Relaxed point defects in ZnMg2S3 (Cmc21)

Each is one defect in a periodic cell, named by the atoms that it adds and removes. Nearby atoms may have rearranged, and its site needn't be the most stable one. Unless it was free, the lattice is the bulk crystal's, which may come from another functional.

S in place of one Mg atom (Mg23S37Zn12, charge +2), loosely relaxed in r2SCAN:
72
Lattice="11.8673 0 0 0 0 12.7778 5.9336 -10.2753 6.3889" pbc="T T T"
S 4.011 -1.193 2.444
S 11.863 -1.059 2.373
S 7.844 -1.166 2.454
Mg 1.958 -2.27 3.218
Zn 5.941 -2.31 3.173
Mg 9.885 -2.275 3.199
S 11.866 -5.794 5.522
S 5.98 -2.396 5.532
S 3.955 -5.655 5.603
S 9.946 -2.288 5.65
S 1.925 -2.226 5.657
S 7.722 -5.935 5.77
Mg 4.005 -1.134 6.339
Zn 11.948 -7.952 6.388
S 7.792 -7.946 6.411
Mg 15.762 -7.922 6.435
Mg 10.001 -4.589 6.438
Mg 13.779 -4.55 6.388
Mg 7.91 -1.152 6.404
Zn 11.869 -1.122 6.388
Zn 5.657 -4.443 6.504
S 7.761 -7.962 8.713
S 11.871 -7.884 8.718
S 9.942 -4.593 8.849
S 13.757 -4.582 8.831
S 5.878 -4.484 8.775
S 4.035 -1.183 8.791
S 7.848 -1.181 8.843
S 11.863 -1.04 8.752
S 15.84 -7.991 8.853
Mg 9.961 -9.141 9.499
Mg 1.973 -2.249 9.548
Zn 5.779 -9.197 9.604
Mg 13.788 -9.121 9.6
Mg 3.914 -5.671 9.639
Zn 11.868 -5.72 9.61
Mg 7.87 -5.573 9.604
Zn 5.928 -2.275 9.6
Mg 9.906 -2.246 9.586
S 5.942 -9.2 11.915
S 9.955 -9.083 11.942
S 11.86 -5.758 11.94
S 5.979 -2.379 11.939
S 13.787 -9.103 12.04
S 7.86 -5.677 12.027
S 1.945 -2.211 12.005
S 9.997 -2.191 12.041
S 4.007 -5.665 12.067
Mg 7.921 -8.016 12.743
Zn 11.87 -7.95 12.746
Mg 15.835 -7.999 12.777
Zn 5.932 -4.555 12.784
Mg 9.917 -4.551 12.787
Mg 13.814 -4.55 12.764
Mg 4.023 -1.201 12.779
Zn 11.932 -1.178 12.838
Mg 7.907 -1.144 12.787
S 11.88 -7.901 15.09
S 5.935 -4.504 15.145
S 7.902 -8.065 15.195
S 15.895 -8.019 15.242
S 13.752 -4.571 15.208
S 9.919 -4.614 15.262
Zn 5.962 -9.116 15.844
Mg 7.874 -5.758 15.848
Mg 9.973 -9.148 15.925
Mg 13.817 -9.121 15.943
Mg 3.936 -5.67 15.918
Zn 11.869 -5.735 15.948
S 10.117 -9.162 18.37
S 5.976 -9.086 18.376
S 13.829 -9.105 18.397

S in place of one Mg atom (Mg23S37Zn12, charge +4), loosely relaxed in r2SCAN:
72
Lattice="11.8673 0 0 0 0 12.7778 5.9336 -10.2753 6.3889" pbc="T T T"
S 11.874 -1.129 2.407
S 4.007 -1.214 2.462
S 7.853 -1.152 2.485
Zn 5.961 -2.306 3.186
Mg 9.862 -2.319 3.214
Mg 1.976 -2.311 3.277
S 11.893 -5.774 5.484
S 5.973 -2.369 5.539
S 3.994 -5.674 5.586
S 6.299 -9.051 5.664
S 9.944 -2.299 5.652
S 1.947 -2.23 5.695
S 9.623 -8.944 5.754
S 7.868 -6.073 5.753
S 7.91 -8.024 6.369
Mg 15.837 -7.929 6.412
Mg 13.821 -4.554 6.378
Mg 7.918 -1.154 6.416
Zn 11.87 -1.154 6.375
Mg 4.006 -1.109 6.371
Zn 12.25 -7.732 6.536
Mg 10.079 -4.564 6.472
Zn 5.537 -4.341 6.551
S 7.871 -8.029 8.452
S 11.865 -1.084 8.736
S 15.864 -8.003 8.824
S 11.901 -7.882 8.76
S 13.786 -4.623 8.816
S 5.872 -4.463 8.78
S 4.026 -1.159 8.844
S 9.987 -4.592 8.862
S 7.849 -1.187 8.85
Mg 10.051 -9.201 9.534
Mg 7.892 -5.523 9.533
Mg 1.972 -2.293 9.511
Mg 13.822 -9.123 9.644
Zn 5.939 -2.252 9.613
Mg 9.898 -2.247 9.588
Zn 5.604 -9.341 9.666
Mg 3.937 -5.685 9.66
Zn 11.901 -5.701 9.655
S 5.931 -9.216 11.917
S 9.953 -9.07 11.947
S 7.837 -5.651 11.948
S 11.851 -5.774 11.963
S 1.913 -2.293 11.973
S 5.931 -2.302 11.95
S 9.958 -2.178 12.042
S 13.786 -9.101 12.072
S 4.032 -5.672 12.077
Mg 7.91 -7.975 12.659
Zn 11.872 -7.957 12.767
Mg 15.825 -7.993 12.794
Mg 9.895 -4.562 12.753
Mg 13.823 -4.62 12.776
Zn 5.937 -4.517 12.758
Mg 7.885 -1.141 12.837
Zn 11.919 -1.449 12.933
Mg 3.917 -1.345 12.853
S 7.847 -8.024 15.107
S 11.85 -7.928 15.133
S 5.949 -4.475 15.12
S 9.927 -4.624 15.227
S 13.766 -4.585 15.212
S 15.876 -8.02 15.271
Zn 5.938 -9.15 15.557
Mg 9.87 -9.108 15.775
Mg 7.877 -5.732 15.781
Mg 13.803 -9.142 15.937
Mg 3.967 -5.653 15.899
Zn 11.87 -5.734 15.896
S 13.829 -9.099 18.409

S in place of one Mg atom (Mg23S37Zn12, charge -2), loosely relaxed in r2SCAN:
72
Lattice="11.8673 0 0 0 0 12.7778 5.9336 -10.2753 6.3889" pbc="T T T"
S 11.799 -1.06 2.347
S 3.97 -1.164 2.409
S 7.787 -1.138 2.44
Zn 5.872 -2.286 3.188
Mg 1.907 -2.24 3.155
Mg 9.845 -2.247 3.192
S 5.892 -2.29 5.544
S 11.879 -5.689 5.567
S 1.886 -2.207 5.62
S 14.084 -8.998 5.705
S 7.826 -5.653 5.661
S 4.031 -5.612 5.666
S 9.895 -2.236 5.651
Mg 16.143 -7.933 6.442
Mg 9.82 -4.596 6.388
Zn 6.01 -4.501 6.358
Mg 13.847 -4.519 6.394
Mg 3.934 -1.116 6.391
Mg 7.85 -1.127 6.418
Zn 11.817 -1.129 6.408
Zn 12.195 -7.785 6.496
S 5.902 -4.441 8.735
S 11.817 -1.067 8.745
S 11.876 -7.854 8.791
S 13.769 -4.571 8.845
S 3.955 -1.164 8.833
S 7.806 -7.997 8.893
S 15.884 -7.994 8.885
S 9.925 -4.551 8.853
S 7.781 -1.119 8.879
Mg 9.828 -9.075 9.492
Mg 7.853 -5.714 9.525
Zn 5.975 -9.125 9.595
Mg 13.823 -9.088 9.594
Mg 3.972 -5.664 9.589
Zn 11.835 -5.668 9.613
Zn 5.866 -2.288 9.633
Mg 1.908 -2.24 9.628
Mg 9.846 -2.23 9.614
S 5.885 -9.232 11.955
S 9.93 -9.098 11.973
S 11.803 -5.779 11.959
S 3.985 -5.706 12.045
S 7.825 -5.645 11.997
S 5.852 -2.424 11.971
S 13.749 -9.075 12.052
S 1.802 -2.385 12.058
S 9.841 -2.232 12.055
Mg 7.864 -7.987 12.667
Mg 3.822 -1.125 12.716
Mg 7.769 -1.068 12.749
Zn 11.801 -1.092 12.744
Zn 11.802 -7.968 12.793
Mg 15.824 -8.023 12.804
Mg 13.787 -4.657 12.815
Zn 5.915 -4.575 12.796
Mg 9.849 -4.552 12.791
S 7.775 -7.977 15.102
S 11.773 -7.89 15.125
S 5.903 -4.485 15.144
S 15.824 -8.02 15.24
S 9.9 -4.583 15.241
S 13.761 -4.607 15.259
Zn 5.917 -9.134 16.003
Mg 3.963 -5.7 16.003
Zn 11.815 -5.718 15.983
Mg 9.753 -9.103 16.063
Mg 13.736 -9.057 16.056
Mg 7.847 -5.712 16.054
S 11.022 -9.414 18.235
S 6.035 -9.25 18.288
S 8.844 -9.234 18.346

S in place of one Mg atom (Mg23S37Zn12, charge -4), loosely relaxed in r2SCAN:
72
Lattice="11.8673 0 0 0 0 12.7778 5.9336 -10.2753 6.3889" pbc="T T T"
S 4.074 -1.207 2.425
S 11.903 -1.164 2.397
S 7.923 -1.149 2.394
Mg 9.905 -2.398 3.13
Mg 2.036 -2.341 3.194
Zn 6.016 -2.324 3.162
S 6.098 -7.541 4.688
S 5.977 -2.225 5.541
S 11.862 -5.645 5.624
S 10.018 -2.122 5.598
S 13.628 -8.829 5.723
S 1.952 -2.155 5.656
S 3.949 -5.431 5.835
S 7.989 -5.328 6.04
Mg 16.037 -7.965 6.177
Zn 11.649 -7.88 6.359
Mg 4.017 -1.111 6.425
Mg 7.971 -1.126 6.437
Zn 11.9 -1.039 6.406
Mg 13.77 -4.458 6.492
Zn 5.972 -4.402 6.46
Mg 10.023 -4.343 6.552
S 15.943 -8.003 8.727
S 11.958 -0.988 8.738
S 11.844 -7.829 8.758
S 5.925 -4.376 8.823
S 7.885 -8.06 8.866
S 13.78 -4.539 8.938
S 4.079 -1.164 8.88
S 7.946 -1.161 8.909
S 10.068 -4.368 8.994
Mg 7.972 -5.677 9.253
Mg 13.847 -9.078 9.429
Zn 5.998 -9.156 9.491
Mg 9.909 -9.123 9.497
Mg 4.008 -5.671 9.514
Zn 11.838 -5.672 9.7
Mg 1.999 -2.203 9.651
Zn 6.019 -2.243 9.72
Mg 10.049 -2.007 10.037
S 10.425 0 11.707
S 7.785 -5.731 11.82
S 5.889 -9.198 11.852
S 13.818 -9.125 11.9
S 10.052 -9.124 11.95
S 4.055 -5.578 11.975
S 6.077 -2.239 12.041
S 11.936 -5.858 12.052
S 1.942 -2.251 12.099
S 9.874 -2.903 12.353
Mg 7.918 -8.038 12.455
Mg 15.818 -7.928 12.598
Mg 4.034 -1.021 12.736
Mg 8.284 -0.976 12.693
Zn 11.966 -8.048 12.811
Zn 6.051 -4.497 12.795
Mg 13.876 -4.589 12.885
Zn 11.693 -1.488 12.866
Mg 9.786 -5.129 13.057
S 8.062 -7.997 14.857
S 15.767 -8.051 14.967
S 11.944 -7.954 15.155
S 6.081 -4.517 15.159
S 13.94 -4.69 15.329
S 9.882 -4.819 15.473
Zn 5.995 -8.977 15.738
Mg 9.918 -9.073 15.985
Zn 11.952 -5.733 16.04
Mg 13.906 -9.113 16.101
Mg 4.399 -5.993 16.244
Mg 7.772 -6.017 16.457
S 9.825 -9.025 18.381

S in place of one Mg atom (Mg23S37Zn12, charge +3, atomic moments summing to 0.7 μB), loosely relaxed in r2SCAN:
72
Lattice="11.8673 0 0 0 0 12.7778 5.9336 -10.2753 6.3889" pbc="T T T"
S 4.013 -1.172 2.449
S 11.877 -1.073 2.388
S 7.85 -1.167 2.474
Mg 1.974 -2.287 3.224
Zn 5.941 -2.297 3.18
Mg 9.89 -2.269 3.221
S 11.873 -5.775 5.509
S 5.985 -2.409 5.537
S 7.833 -6.035 5.553
S 3.984 -5.69 5.61
S 9.934 -2.325 5.661
S 1.943 -2.245 5.657
S 7.882 -8.03 6.182
Mg 15.849 -7.963 6.408
Mg 9.975 -4.623 6.439
Mg 13.811 -4.557 6.384
Mg 4.011 -1.181 6.388
Mg 7.915 -1.158 6.405
Zn 11.868 -1.183 6.377
Zn 12.182 -7.766 6.527
Zn 5.657 -4.444 6.507
S 11.868 -1.081 8.732
S 15.883 -8.031 8.819
S 11.87 -7.913 8.764
S 9.95 -4.616 8.849
S 13.774 -4.629 8.822
S 5.905 -4.493 8.766
S 4.024 -1.199 8.845
S 7.843 -1.19 8.845
S 7.832 -8.027 9.209
Mg 1.96 -2.3 9.534
Zn 5.84 -9.194 9.628
Mg 13.835 -9.129 9.62
Mg 3.946 -5.708 9.615
Zn 11.873 -5.72 9.627
Zn 5.942 -2.29 9.606
Mg 9.901 -2.265 9.559
Mg 9.993 -9.176 9.651
Mg 7.885 -5.579 9.65
S 5.909 -2.285 11.948
S 5.905 -9.248 11.953
S 11.862 -5.77 11.951
S 4.034 -5.678 12.047
S 1.922 -2.273 11.993
S 9.974 -2.156 12.02
S 9.987 -9.112 12.071
S 13.786 -9.102 12.057
S 7.85 -5.597 12.07
Mg 7.891 -7.985 12.623
Mg 15.826 -7.997 12.792
Zn 11.897 -7.941 12.79
Mg 13.84 -4.608 12.77
Zn 5.901 -4.489 12.777
Mg 9.939 -4.522 12.773
Mg 3.913 -1.214 12.816
Mg 7.884 -1.153 12.824
Zn 11.924 -1.354 12.907
S 7.842 -8.011 15.069
S 11.878 -7.91 15.143
S 5.912 -4.467 15.126
S 9.961 -4.582 15.231
S 13.773 -4.589 15.211
S 15.877 -8.031 15.26
Zn 5.966 -9.138 15.674
Mg 9.869 -9.113 15.68
Mg 7.889 -5.708 15.703
Mg 13.813 -9.145 15.948
Mg 3.958 -5.676 15.927
Zn 11.874 -5.723 15.925
S 6.224 -9.067 18.24
S 9.621 -8.948 18.308
S 13.81 -9.103 18.417

S in place of one Mg atom (Mg23S37Zn12, charge -1, atomic moments summing to 0.6 μB), loosely relaxed in r2SCAN:
72
Lattice="11.8673 0 0 0 0 12.7778 5.9336 -10.2753 6.3889" pbc="T T T"
S 11.818 -1.072 2.345
S 7.824 -1.153 2.439
S 4.001 -1.168 2.468
Zn 5.92 -2.296 3.201
Mg 9.869 -2.276 3.187
Mg 1.923 -2.244 3.176
S 11.874 -5.703 5.549
S 5.908 -2.305 5.545
S 4.018 -5.626 5.646
S 1.892 -2.21 5.63
S 9.916 -2.238 5.639
S 13.914 -9.05 5.661
S 7.823 -5.644 5.673
S 8.584 -9.032 6.232
Mg 15.987 -7.947 6.41
Zn 12.094 -7.817 6.437
Mg 9.825 -4.586 6.377
Zn 5.994 -4.512 6.365
Mg 13.844 -4.529 6.379
Mg 3.951 -1.135 6.372
Mg 7.869 -1.14 6.399
Zn 11.824 -1.127 6.401
S 11.844 -7.899 8.743
S 5.899 -4.44 8.741
S 11.825 -1.074 8.739
S 9.937 -4.578 8.838
S 13.771 -4.602 8.826
S 3.964 -1.172 8.823
S 15.871 -8.009 8.856
S 7.804 -1.142 8.86
S 7.809 -8.027 8.955
Mg 7.856 -5.697 9.517
Zn 5.931 -9.154 9.596
Mg 9.847 -9.1 9.584
Mg 13.815 -9.103 9.572
Mg 3.976 -5.678 9.581
Zn 11.84 -5.705 9.583
Mg 1.91 -2.274 9.578
Zn 5.881 -2.286 9.632
Mg 9.862 -2.259 9.595
S 11.836 -5.766 11.931
S 5.906 -9.225 11.956
S 13.785 -9.085 12.025
S 4.007 -5.674 12.034
S 7.814 -5.648 11.996
S 1.837 -2.309 12.015
S 5.84 -2.342 11.974
S 9.862 -2.269 12.038
S 9.95 -9.077 12.051
Mg 7.862 -7.977 12.723
Mg 15.843 -7.998 12.777
Zn 11.879 -7.945 12.751
Mg 9.859 -4.588 12.78
Mg 13.811 -4.606 12.777
Zn 5.924 -4.521 12.788
Mg 3.806 -1.099 12.806
Mg 7.82 -1.128 12.765
Zn 11.795 -1.133 12.759
S 11.92 -7.877 15.093
S 5.936 -4.48 15.137
S 7.831 -8.008 15.194
S 15.897 -8 15.22
S 9.928 -4.614 15.229
S 13.782 -4.586 15.226
Mg 9.919 -9.079 15.786
Zn 5.936 -9.162 16.003
Mg 13.857 -9.085 15.989
Mg 3.982 -5.675 15.982
Zn 11.859 -5.705 15.974
Mg 7.868 -5.696 16.073
S 10.518 -9.239 18.19
S 5.907 -9.28 18.299

S in place of one Mg atom (Mg23S37Zn12, charge -3, atomic moments summing to 0.7 μB), loosely relaxed in r2SCAN:
72
Lattice="11.8673 0 0 0 0 12.7778 5.9336 -10.2753 6.3889" pbc="T T T"
S 4.063 -1.191 2.435
S 7.903 -1.158 2.442
S 11.884 -1.133 2.368
Mg 9.907 -2.386 3.159
Mg 2.017 -2.318 3.165
Zn 5.99 -2.305 3.199
S 6.306 -7.515 4.978
S 9.882 -9.038 5.634
S 11.858 -5.723 5.606
S 1.955 -2.173 5.615
S 5.942 -2.214 5.56
S 9.998 -2.193 5.614
S 13.735 -8.945 5.733
S 3.907 -5.461 5.818
S 7.887 -5.27 5.787
Mg 16.072 -7.942 6.251
Zn 11.742 -7.966 6.381
Zn 5.905 -4.397 6.447
Mg 3.986 -1.084 6.419
Mg 7.959 -1.141 6.431
Zn 11.896 -1.08 6.355
Mg 9.977 -4.469 6.512
Mg 13.728 -4.46 6.471
S 11.981 -1.061 8.661
S 7.884 -8.02 8.84
S 15.946 -8.022 8.757
S 11.878 -7.863 8.77
S 5.949 -4.419 8.805
S 13.78 -4.565 8.916
S 4.076 -1.17 8.869
S 7.942 -1.156 8.905
S 10.014 -4.445 8.959
Zn 6.024 -9.134 9.511
Mg 9.896 -9.1 9.5
Mg 13.866 -9.086 9.506
Mg 4.006 -5.69 9.516
Mg 7.944 -5.704 9.461
Mg 2.004 -2.232 9.626
Zn 11.843 -5.696 9.663
Zn 6.001 -2.264 9.667
Mg 10.06 -2.045 9.873
S 5.903 -9.208 11.866
S 7.797 -5.713 11.946
S 10.038 -9.089 11.962
S 13.842 -9.109 11.974
S 11.923 -5.824 12.024
S 4.052 -5.621 11.983
S 5.987 -2.293 12.003
S 1.948 -2.265 12.081
S 9.842 -2.644 12.257
Mg 7.915 -8.047 12.555
Mg 15.861 -7.952 12.699
Mg 8.03 -1.056 12.75
Zn 11.951 -8.023 12.819
Zn 5.981 -4.511 12.813
Zn 11.776 -1.361 12.828
Mg 4 -1.028 12.753
Mg 13.882 -4.596 12.858
Mg 9.843 -4.912 12.951
S 7.996 -8.099 14.959
S 15.876 -8.021 15.098
S 11.952 -7.955 15.162
S 6.021 -4.507 15.165
S 13.911 -4.678 15.305
S 9.904 -4.779 15.368
Zn 6.013 -9.071 15.964
Mg 9.943 -9.094 16.023
Zn 11.931 -5.748 16.024
Mg 13.931 -9.107 16.082
Mg 7.772 -5.977 16.242
Mg 4.249 -5.856 16.211
S 16.728 -10.079 17.877

S in place of one Zn atom (Mg24S37Zn11, charge +4), loosely relaxed in r2SCAN:
72
Lattice="11.8673 0 0 0 0 12.7778 5.9336 -10.2753 6.3889" pbc="T T T"
S 4.03 -1.183 2.408
S 7.833 -1.182 2.404
S 11.856 -0.739 2.475
Zn 5.932 -2.325 3.203
Mg 2.122 -2.322 3.278
Mg 9.738 -2.322 3.282
S 5.94 -2.348 5.533
S 11.88 -5.776 5.551
S 4.037 -5.676 5.646
S 7.845 -5.669 5.648
S 9.975 -9.094 5.67
S 13.788 -9.091 5.677
S 1.959 -2.257 5.676
S 9.911 -2.265 5.678
Mg 7.901 -8.011 6.088
Mg 15.86 -8.011 6.126
Zn 11.881 -7.935 6.376
Mg 9.915 -4.631 6.387
Mg 13.842 -4.625 6.385
Zn 5.939 -4.519 6.353
Mg 4.023 -1.162 6.447
Zn 11.866 -1.458 6.479
Mg 7.853 -1.16 6.451
S 11.867 -7.907 8.73
S 5.936 -4.459 8.699
S 11.869 -1.078 8.736
S 9.948 -4.67 8.834
S 13.79 -4.668 8.831
S 7.605 -8.14 8.915
S 16.126 -8.147 8.925
S 4.025 -1.173 8.868
S 7.845 -1.169 8.871
Mg 1.998 -2.313 9.535
Mg 9.872 -2.314 9.536
Mg 10.057 -9.23 9.642
Mg 13.678 -9.231 9.641
S 5.94 -9.144 9.625
Zn 11.868 -5.744 9.634
Zn 5.935 -2.284 9.596
Mg 4.018 -5.478 9.677
Mg 7.852 -5.479 9.682
S 5.932 -9.197 11.693
S 5.944 -2.38 11.929
S 9.969 -9.122 12.032
S 13.769 -9.121 12.033
S 11.877 -5.801 11.95
S 1.954 -2.271 12.009
S 9.939 -2.272 12.009
S 4.032 -5.648 12.06
S 7.851 -5.648 12.067
Zn 11.881 -1.176 12.218
Mg 4.013 -1.156 12.735
Mg 7.878 -1.157 12.732
Zn 11.87 -7.958 12.815
Mg 8.072 -7.903 12.819
Mg 15.666 -7.9 12.816
Mg 9.949 -4.59 12.794
Mg 13.806 -4.59 12.794
Zn 5.941 -4.511 12.843
S 11.87 -7.901 15.14
S 7.862 -8.02 15.216
S 15.879 -8.025 15.213
S 9.988 -4.561 15.236
S 13.754 -4.561 15.235
S 5.932 -4.489 15.156
Zn 5.935 -9.127 15.876
Mg 9.938 -9.125 15.978
Mg 13.804 -9.121 15.985
Mg 3.963 -5.671 15.958
Mg 7.907 -5.663 15.957
Zn 11.87 -5.736 15.998
S 5.942 -9.224 18.242

S in place of one Zn atom (Mg24S37Zn11, charge +1, atomic moments summing to 0.6 μB), relaxed in r2SCAN:
72
Lattice="11.8673 0 0 0 0 12.7778 5.9336 -10.2753 6.3889" pbc="T T T"
S 11.85 -1.287 2.25
S 4.001 -1.211 2.434
S 7.823 -1.176 2.423
Mg 1.968 -2.358 3.155
Zn 5.929 -2.322 3.189
Mg 9.847 -2.307 3.172
S 11.86 -5.782 5.533
S 5.948 -2.367 5.535
S 4.022 -5.676 5.608
S 1.952 -2.257 5.607
S 9.964 -2.229 5.623
S 9.922 -9.094 5.688
S 7.843 -5.689 5.691
Mg 7.844 -8.028 6.336
Zn 11.865 -7.958 6.38
Mg 15.798 -7.996 6.371
Mg 9.915 -4.577 6.371
Mg 13.829 -4.602 6.358
Zn 5.917 -4.543 6.384
Mg 4.004 -1.176 6.405
Mg 7.891 -1.15 6.374
Zn 11.913 -1.248 6.398
S 11.836 -7.899 8.727
S 5.888 -4.469 8.729
S 11.863 -1.045 8.707
S 15.753 -7.941 8.787
S 9.935 -4.608 8.821
S 13.736 -4.566 8.802
S 4.013 -1.167 8.845
S 7.84 -1.177 8.812
S 7.905 -7.993 8.989
Mg 13.797 -9.118 9.548
Mg 9.898 -2.265 9.538
Mg 10.025 -9.211 9.632
Mg 3.915 -5.655 9.551
Zn 11.86 -5.721 9.586
Mg 7.851 -5.528 9.645
Mg 1.953 -2.257 9.559
Zn 5.926 -2.289 9.585
S 6.32 -9.207 9.824
S 11.864 -5.788 11.928
S 5.934 -2.353 11.927
S 6.083 -9.14 11.97
S 13.803 -9.102 12.004
S 4.028 -5.635 12
S 9.93 -2.252 11.983
S 1.916 -2.249 11.998
S 10.005 -9.119 12.052
S 7.858 -5.637 12.061
Mg 15.799 -7.935 12.718
Mg 13.82 -4.576 12.748
Zn 11.851 -1.152 12.705
Zn 11.917 -7.958 12.796
Mg 9.934 -4.552 12.788
Zn 5.925 -4.516 12.804
Mg 3.971 -1.168 12.759
Mg 7.887 -1.143 12.752
Mg 8.086 -7.902 12.87
S 11.86 -7.929 15.133
S 5.927 -4.503 15.139
S 15.901 -8.051 15.158
S 13.787 -4.666 15.192
S 9.931 -4.638 15.235
S 7.858 -8.025 15.273
Mg 13.83 -9.125 15.939
Mg 3.976 -5.727 15.943
Zn 5.926 -9.147 15.974
Mg 9.92 -9.128 16.01
Mg 7.874 -5.693 16.009
Zn 11.863 -5.746 15.968
S 5.896 -9.219 18.324
S 13.757 -9.095 18.386

Mg in place of one S atom (Mg25S35Zn12, charge +2), relaxed in r2SCAN:
72
Lattice="11.8673 0 0 0 0 12.7778 5.9336 -10.2753 6.3889" pbc="T T T"
S 11.87 -1.044 2.447
S 4.03 -1.194 2.472
S 7.846 -1.186 2.465
Mg 2.016 -2.306 3.237
Zn 5.94 -2.326 3.228
Mg 9.856 -2.295 3.246
S 11.871 -5.761 5.581
S 5.942 -2.351 5.569
S 9.988 -9.121 5.687
S 13.751 -9.117 5.673
S 3.995 -5.595 5.675
S 7.874 -5.611 5.694
S 9.998 -2.151 5.685
S 1.877 -2.139 5.678
Mg 15.691 -7.892 6.344
Mg 8.034 -7.913 6.35
Zn 11.874 -7.935 6.432
Zn 5.937 -4.513 6.436
Mg 9.949 -4.507 6.425
Mg 13.789 -4.497 6.415
Mg 3.994 -1.157 6.42
Mg 7.886 -1.153 6.418
Zn 11.866 -0.871 6.444
Zn 5.903 -9.149 7.981
S 11.866 -7.906 8.773
S 5.932 -4.51 8.772
S 11.867 -1.046 8.793
S 7.774 -8.111 8.935
S 15.933 -8.09 8.903
S 9.944 -4.622 8.874
S 13.788 -4.611 8.864
S 4.032 -1.188 8.867
S 7.841 -1.181 8.863
Mg 9.956 -9.162 9.603
Mg 13.784 -9.157 9.606
Mg 3.983 -5.682 9.61
Mg 7.878 -5.685 9.622
Zn 11.869 -5.724 9.631
Mg 1.983 -2.281 9.589
Zn 5.938 -2.324 9.616
Mg 9.884 -2.284 9.587
Mg 6.037 -9.421 10.636
S 11.872 -5.786 11.968
S 5.944 -2.402 11.958
S 9.937 -9.102 12.052
S 13.802 -9.096 12.056
S 4.055 -5.755 12.061
S 7.835 -5.747 12.072
S 1.956 -2.278 12.054
S 9.935 -2.272 12.052
Zn 11.882 -1.274 12.7
Zn 11.869 -7.959 12.808
Zn 5.942 -4.567 12.82
Mg 9.903 -4.617 12.809
Mg 13.852 -4.63 12.797
Mg 4.016 -1.18 12.807
Mg 7.873 -1.175 12.801
Mg 7.963 -8.012 12.934
Mg 15.816 -8.037 12.89
S 11.861 -7.91 15.15
S 13.779 -4.602 15.245
S 5.934 -4.502 15.158
S 7.859 -8.024 15.35
S 15.879 -8.027 15.319
S 9.96 -4.6 15.26
Zn 5.929 -9.146 15.898
Mg 9.951 -9.151 16.017
Mg 13.785 -9.142 16.001
Mg 3.97 -5.66 16.006
Mg 7.897 -5.652 16.022
Zn 11.871 -5.735 16.016
S 5.935 -9.176 18.462

Mg in place of one S atom (Mg25S35Zn12, charge +4), relaxed in r2SCAN:
72
Lattice="11.8673 0 0 0 0 12.7778 5.9336 -10.2753 6.3889" pbc="T T T"
S 4.057 -1.183 2.48
S 11.779 -1.058 2.492
S 7.96 -1.143 2.557
Mg 9.9 -2.644 2.906
Mg 2.001 -2.279 3.2
Zn 5.934 -2.319 3.285
Mg 9.862 -0.018 3.991
S 11.898 -5.713 5.504
S 9.993 -2.093 5.502
S 7.876 -5.585 5.647
S 5.96 -2.345 5.598
S 5.941 -9.173 5.723
S 4.061 -5.641 5.708
S 1.951 -2.224 5.659
S 13.737 -9.093 5.794
Mg 8.035 -7.913 6.283
Zn 11.803 -7.875 6.348
Mg 15.768 -7.945 6.353
Mg 9.935 -4.568 6.37
Mg 13.872 -4.586 6.414
Zn 5.96 -4.511 6.459
Mg 4.018 -1.182 6.473
Mg 7.863 -1.182 6.501
Zn 11.916 -1.65 6.683
Zn 6.01 -9.076 8.386
S 11.641 -7.774 8.681
S 7.896 -7.974 8.751
S 5.919 -4.493 8.779
S 9.963 -4.509 8.814
S 15.841 -8.131 8.938
S 13.811 -4.591 8.857
S 4.036 -1.202 8.884
S 7.86 -1.17 8.906
S 11.856 -1.087 8.859
Mg 13.514 -8.992 9.309
Mg 7.904 -5.643 9.522
Mg 9.851 -9.152 9.577
Mg 3.986 -5.683 9.629
Zn 11.867 -5.63 9.575
Zn 5.939 -2.323 9.636
Mg 2.01 -2.28 9.661
Mg 9.867 -2.261 9.7
S 13.965 -9.186 11.856
S 11.966 -5.817 11.909
S 10.005 -9.143 12.025
S 7.841 -5.677 11.976
S 5.957 -2.364 11.979
S 4.043 -5.642 12.071
S 1.931 -2.176 12.105
S 9.943 -2.266 12.152
Zn 11.883 -7.983 12.724
Mg 9.953 -4.648 12.663
Zn 5.969 -4.514 12.834
Mg 13.853 -4.491 12.779
Mg 7.873 -1.165 12.831
Zn 11.859 -1.163 12.773
Mg 4.031 -1.128 12.804
Mg 8.351 -7.738 13.007
Mg 15.256 -7.629 13.156
S 11.988 -7.984 15.054
S 9.969 -4.903 15.104
S 13.815 -4.599 15.224
S 5.98 -4.464 15.161
S 7.86 -8.086 15.308
S 15.877 -8.016 15.413
Zn 5.937 -9.158 16.015
Mg 10.003 -9.159 15.96
Zn 11.965 -5.814 15.951
Mg 7.858 -5.734 16.013
Mg 13.821 -9.173 16.137
Mg 4.018 -5.616 16.059
S 10.001 -9.105 18.374
